Relaxed crystal structures

Nb14S5 (Pnma), relaxed in r2SCAN:
{"group": "Pnma", "cell": {"a": 18.58, "b": 3.39, "c": 19.852}, "sites": [["Nb", "4c", 0.0079, 0.25, 0.2265], ["Nb", "4c", 0.102, 0.25, 0.3645], ["Nb", "4c", 0.1188, 0.25, 0.8333], ["Nb", "4c", 0.1385, 0.25, 0.5201], ["Nb", "4c", 0.1705, 0.25, 0.1516], ["Nb", "4c", 0.201, 0.25, 0.6779], ["Nb", "4c", 0.2553, 0.25, 0.2963], ["Nb", "4c", 0.2813, 0.25, 0.9195], ["Nb", "4c", 0.2986, 0.25, 0.5346], ["Nb", "4c", 0.3597, 0.25, 0.758], ["Nb", "4c", 0.43, 0.25, 0.1211], ["Nb", "4c", 0.4488, 0.25, 0.6155], ["Nb", "4c", 0.4502, 0.25, 0.4486], ["Nb", "4c", 0.4668, 0.25, 0.9558], ["S", "4c", 0.0966, 0.25, 0.034], ["S", "4c", 0.2892, 0.25, 0.0799], ["S", "4c", 0.3223, 0.25, 0.411], ["S", "4c", 0.3786, 0.25, 0.2386], ["S", "4c", 0.4857, 0.25, 0.8224]]}

Nb14S5 (Pnma), relaxed in PBEsol:
{"group": "Pnma", "cell": {"a": 18.386, "b": 3.359, "c": 19.687}, "sites": [["Nb", "4c", 0.0094, 0.25, 0.2276], ["Nb", "4c", 0.1023, 0.25, 0.3649], ["Nb", "4c", 0.118, 0.25, 0.8335], ["Nb", "4c", 0.1388, 0.25, 0.52], ["Nb", "4c", 0.1707, 0.25, 0.1523], ["Nb", "4c", 0.2001, 0.25, 0.6772], ["Nb", "4c", 0.2557, 0.25, 0.2963], ["Nb", "4c", 0.2796, 0.25, 0.9191], ["Nb", "4c", 0.2993, 0.25, 0.5346], ["Nb", "4c", 0.3593, 0.25, 0.7583], ["Nb", "4c", 0.4306, 0.25, 0.1218], ["Nb", "4c", 0.4487, 0.25, 0.6155], ["Nb", "4c", 0.4499, 0.25, 0.4507], ["Nb", "4c", 0.4669, 0.25, 0.9562], ["S", "4c", 0.0965, 0.25, 0.0345], ["S", "4c", 0.2891, 0.25, 0.0795], ["S", "4c", 0.3228, 0.25, 0.4112], ["S", "4c", 0.3795, 0.25, 0.2389], ["S", "4c", 0.4855, 0.25, 0.8225]]}
